Relaxed surfaces of CdMg4Te5 (I-4)

Miller indices refer to the conventional cell with roughly a = 10.2 Å, c = 6.5 Å. A slab's termination, or an adsorbate's site, needn't be the most stable one. Unless it was free, the lattice is the bulk crystal's, which may come from another functional.

A (120) slab (5 Cd, 20 Mg and 25 Te atoms), relaxed in r2SCAN+rVV10:
50
Lattice="6.4548 0 0 0 22.8192 0 0 0 23.5653" pbc="T T F"
Te 1.593 0 6.986
Te 1.555 13.667 7.022
Te 1.545 18.282 7.031
Te 1.574 4.563 7.054
Te 1.584 9.126 7.054
Mg 2.882 2.279 7.721
Mg 2.882 6.842 7.741
Mg 2.892 11.407 7.736
Mg 2.89 20.543 7.721
Cd 2.852 15.976 7.785
Cd 0.189 -0.002 9.417
Mg 0.14 4.556 9.416
Mg 0.145 9.133 9.412
Mg 0.139 13.683 9.399
Mg 0.148 18.267 9.418
Te 4.956 2.293 9.514
Te 4.993 6.847 9.49
Te 4.974 11.408 9.517
Te 5.005 15.976 9.546
Te 4.957 20.523 9.516
Te 1.729 13.695 11.737
Mg 3.352 2.28 11.786
Te 1.677 4.53 11.782
Cd 3.332 6.846 11.783
Te 1.677 9.162 11.783
Mg 3.352 11.411 11.78
Mg 3.348 15.983 11.779
Te 1.702 18.255 11.783
Mg 3.348 20.528 11.786
Te 1.729 22.815 11.829
Te 4.974 2.284 14.048
Te 4.957 15.988 14.049
Te 5.005 20.534 14.019
Te 4.993 6.845 14.075
Mg 0.14 9.135 14.15
Te 4.956 11.399 14.051
Cd 0.189 13.693 14.148
Mg 0.148 18.244 14.147
Mg 0.139 0.008 14.166
Mg 0.145 4.558 14.153
Mg 2.892 2.284 15.83
Mg 2.882 6.85 15.824
Mg 2.882 11.412 15.845
Mg 2.89 15.968 15.844
Cd 2.852 20.534 15.78
Te 1.555 0.025 16.543
Te 1.584 4.565 16.512
Te 1.574 9.129 16.511
Te 1.545 18.229 16.534
Te 1.593 13.692 16.579

A (312) slab (5 Cd, 20 Mg and 25 Te atoms), relaxed in r2SCAN+rVV10 with the first 10 atoms held:
50
Lattice="7.9049 0 0 2.6342 18.6323 0 0 0 23.5692" pbc="T T F"
Cd 0 0 11.784
Te 7.903 2.832 11.786
Mg 5.267 3.725 11.777
Te 5.252 6.511 11.815
Mg 2.63 7.451 11.79
Te 2.619 10.234 11.754
Mg 7.906 11.187 11.786
Te 7.904 13.974 11.784
Mg 5.276 14.902 11.785
Te 5.304 17.688 11.782
Te 5.367 6.589 6.987
Te 2.744 10.322 7.048
Te 8.05 14.045 7.037
Te 5.381 17.817 7.046
Te 8.017 2.872 7.064
Mg 5.631 3.984 7.727
Mg 2.995 7.705 7.723
Mg 8.262 11.422 7.735
Mg 0.347 0.255 7.752
Cd 5.657 15.18 7.794
Mg 1.288 3.701 9.422
Cd 6.526 7.406 9.407
Mg 3.917 11.149 9.409
Mg 9.181 14.87 9.424
Mg 6.546 18.623 9.423
Te 3.932 2.787 9.517
Te 1.318 6.493 9.524
Te 6.557 10.251 9.531
Te 9.171 17.664 9.498
Te 3.907 13.94 9.564
Te 3.905 2.758 14.002
Te 1.29 6.506 14.046
Te 6.589 10.227 14.044
Te 3.926 13.98 14.046
Mg 6.556 7.436 14.148
Mg 9.184 14.871 14.143
Te 9.174 17.668 14.073
Mg 1.282 3.709 14.152
Cd 3.89 11.135 14.161
Mg 6.542 18.601 14.157
Mg 0.355 0.249 15.824
Cd 5.654 4 15.77
Mg 2.984 7.709 15.833
Mg 8.265 11.433 15.849
Mg 5.629 15.157 15.842
Te 8.049 2.87 16.527
Te 5.387 6.637 16.526
Te 8.018 14.052 16.513
Te 5.371 17.776 16.517
Te 2.731 10.313 16.581

A (130) slab (8 Cd, 32 Mg and 40 Te atoms), relaxed in r2SCAN+rVV10 with the first 30 atoms held:
80
Lattice="12.9096 0 0 3.2274 16.1356 0 0 0 27.2885" pbc="T T F"
Te 4.864 2.9 11.415
Te 11.319 2.9 11.415
Mg 6.459 5.164 11.715
Mg 12.914 5.164 11.715
Te 4.818 7.394 12.027
Te 11.273 7.394 12.027
Cd 6.455 9.681 12.354
Cd 12.91 9.681 12.354
Te 4.818 11.969 12.681
Te 11.273 11.969 12.681
Mg 6.459 14.199 12.993
Mg 12.914 14.199 12.993
Te 1.637 0.327 13.294
Te 8.091 0.327 13.294
Mg 3.223 2.588 13.644
Mg 9.677 2.588 13.644
Te 1.614 4.841 13.968
Te 8.068 4.841 13.968
Mg 3.223 7.093 14.291
Mg 9.677 7.093 14.291
Te 8.091 9.354 14.642
Te 14.546 9.354 14.642
Mg 3.232 11.618 14.942
Mg 9.687 11.618 14.942
Te 8.046 13.848 15.254
Te 14.5 13.848 15.254
Cd 0 0 15.581
Cd 6.455 0 15.581
Te 4.818 2.287 15.908
Te 11.273 2.287 15.908
Te 4.076 8.011 7.23
Te 11.489 8.16 7.385
Mg 14.174 7.799 7.777
Te 4.626 12.546 7.992
Te 11.006 12.734 8.068
Mg 5.633 10.036 8.315
Mg 12.316 10.455 8.527
Te 1.389 0.854 8.582
Te 7.877 0.993 8.619
Mg 5.98 14.659 9.012
Mg 12.42 14.809 9.073
Te 7.875 5.589 9.341
Te 1.456 5.404 9.362
Cd 2.797 2.959 9.581
Mg 9.784 7.591 9.621
Cd 9.146 3.202 9.666
Mg 3.41 7.345 9.771
Te 7.972 9.871 9.929
Te 14.573 9.858 10.077
Mg 3.236 12.197 10.339
Mg 9.561 12.18 10.367
Te 8.072 14.518 10.78
Te 14.55 14.472 10.768
Mg 12.914 0.636 10.992
Mg 6.497 0.652 10.984
Mg 6.505 4.509 16.298
Mg 12.93 4.501 16.294
Te 4.904 6.819 16.477
Te 11.325 6.797 16.485
Mg 12.78 9.138 16.92
Mg 6.461 9.107 16.957
Te 4.845 11.427 17.196
Te 11.182 11.45 17.334
Mg 6.652 13.892 17.52
Mg 9.184 2.003 17.691
Mg 12.997 13.727 17.67
Mg 2.843 2.104 17.769
Te 11.141 15.779 17.991
Te 4.74 15.866 17.951
Cd 2.715 6.53 18.159
Cd 9.162 6.596 18.227
Te 1.391 4.17 18.685
Te 7.881 4.19 18.667
Mg 2.601 10.851 18.774
Mg 8.88 11.234 18.982
Te 14.182 8.59 19.256
Te 7.823 8.743 19.32
Mg 4.481 13.473 19.501
Te 14.701 13.155 19.911
Te 7.289 13.238 20.069

A (211) slab (3 Cd, 12 Mg and 15 Te atoms), relaxed in r2SCAN+rVV10 with the first 10 atoms held:
30
Lattice="7.9049 0 0 3.9519 11.4101 0 0 0 24.9947" pbc="T T F"
Cd 5.27 4.564 10.916
Te 7.939 3.638 11.103
Mg 7.911 0.909 11.663
Te 2.635 0 11.848
Mg 6.588 8.68 12.407
Te 9.206 7.74 12.566
Mg 9.217 5.02 13.158
Te 3.935 4.104 13.371
Mg 3.949 1.367 13.891
Te 6.586 0.493 14.078
Te 6.898 10.541 7.13
Te 9.542 6.886 7.887
Cd 4.554 10.563 8.32
Mg 7.201 8.091 8.382
Te 4.157 3.296 8.623
Mg 1.787 4.476 9.16
Mg 3.801 0.7 9.369
Te 10.314 10.886 9.831
Te 5.325 7.398 10.247
Mg 10.511 8.08 10.188
Te 5.255 8.093 14.731
Cd 10.518 9.122 14.801
Te 7.903 4.609 15.561
Mg 5.172 5.373 15.642
Mg 8.344 1.911 15.674
Mg 6.907 9.639 16.296
Te 2.832 0.94 16.385
Mg 9.753 6.049 17.146
Te 9.286 8.762 17.249
Te 4.06 4.93 17.987
